Relaxed structures from a DFT study of these cases:
- bulk wurtzite Al0.67Sc0.33N; ordered alloy with zigzag chains of the rarer cation, stress-free
- bulk rock-salt TaN; stress-free
- a shorted capacitor of wurtzite Al0.67Sc0.33N (0001) between N-ended TaN(111) electrodes; 8 cation planes thick, ordered alloy with zigzag chains of the rarer cation, rock-salt TaN strained to fit the film, abrupt single-domain model

They can include metastable forms, forms that only their symmetry keeps from distorting, and reference structures, such as a clean host or a free molecule. Many lattices were held, and may come from another functional. Learned potentials proposed many of the starting structures, and made any amorphous part.

An electrode's bulk crystal (TaN), relaxed in r2SCAN+rVV10 with the lattice free:
{"group": "Fm-3m", "cell": {"a": 4.387}, "sites": [["N", "4b", 0, 0, 0.5], ["Ta", "4a", 0, 0, 0]]}

A periodic stack of film and electrode (16 Al, 36 N, 8 Sc and 9 Ta atoms), relaxed in r2SCAN+rVV10 with its third lattice vector free:
69
Lattice="5.6364 0 0 -2.8182 4.9051 0 -0.6387 1.4611 29.0058" pbc="T T T"
N 2.983 1.798 1.735
N 0.162 3.01 1.738
N 2.668 4.856 1.898
Sc -0.836 4.857 2.156
Al -0.905 1.623 2.373
Al 1.913 3.184 2.369
N 4.661 1.73 4.241
N 1.843 3.076 4.239
N -0.745 4.856 4.391
Sc 2.816 4.855 4.741
Al 2.877 1.622 4.828
Al 0.06 3.185 4.827
N 2.955 1.73 6.711
N 0.137 3.077 6.71
N 2.726 4.856 6.902
Sc -0.824 4.856 7.226
Al 4.735 1.631 7.308
Al 1.916 3.176 7.308
N 4.659 1.731 9.189
N 1.841 3.078 9.189
N -0.749 4.857 9.386
Sc 2.801 4.857 9.713
Al 2.88 1.634 9.785
Al 0.062 3.175 9.786
N 2.957 1.734 11.662
N 0.139 3.074 11.662
N 2.725 4.857 11.893
Sc -0.809 4.857 12.189
Al 4.728 1.645 12.273
Al 1.911 3.163 12.273
N 4.642 1.756 14.149
N 1.824 3.054 14.148
N -0.731 4.857 14.362
Sc 2.788 4.858 14.593
Al 2.878 1.639 14.775
Al 0.062 3.17 14.774
N 2.943 1.748 16.667
N 0.13 3.064 16.668
N 2.682 4.861 16.701
Sc -0.884 4.854 17.102
Al 4.731 1.601 17.225
Al 1.917 3.219 17.229
N 4.703 1.591 19.142
N 1.925 3.217 19.149
N -0.938 4.857 19.217
Ta 2.799 4.974 20.029
Ta 2.68 1.648 20.198
Ta 0.028 3.196 20.306
N 1.01 4.849 21.326
N 0.974 1.397 21.43
N 3.725 3.23 21.374
Ta 4.725 1.488 22.534
Ta 1.945 3.244 22.649
Ta -0.707 4.479 22.683
N 2.816 1.465 23.619
N 2.916 4.786 23.72
N 0.063 3 23.857
Ta 1.073 1.44 24.743
N 2.072 2.956 25.967
N -0.761 4.805 25.964
N 5.006 1.405 26.245
Ta 3.985 3.088 26.219
Ta 1.151 4.652 26.242
N 3.949 3.231 28.18
N 1.126 4.499 28.195
Sc -3.431 6.319 28.735
N -1.438 6.318 28.828
Al 2.183 3.054 28.9
Al -0.642 4.674 28.903
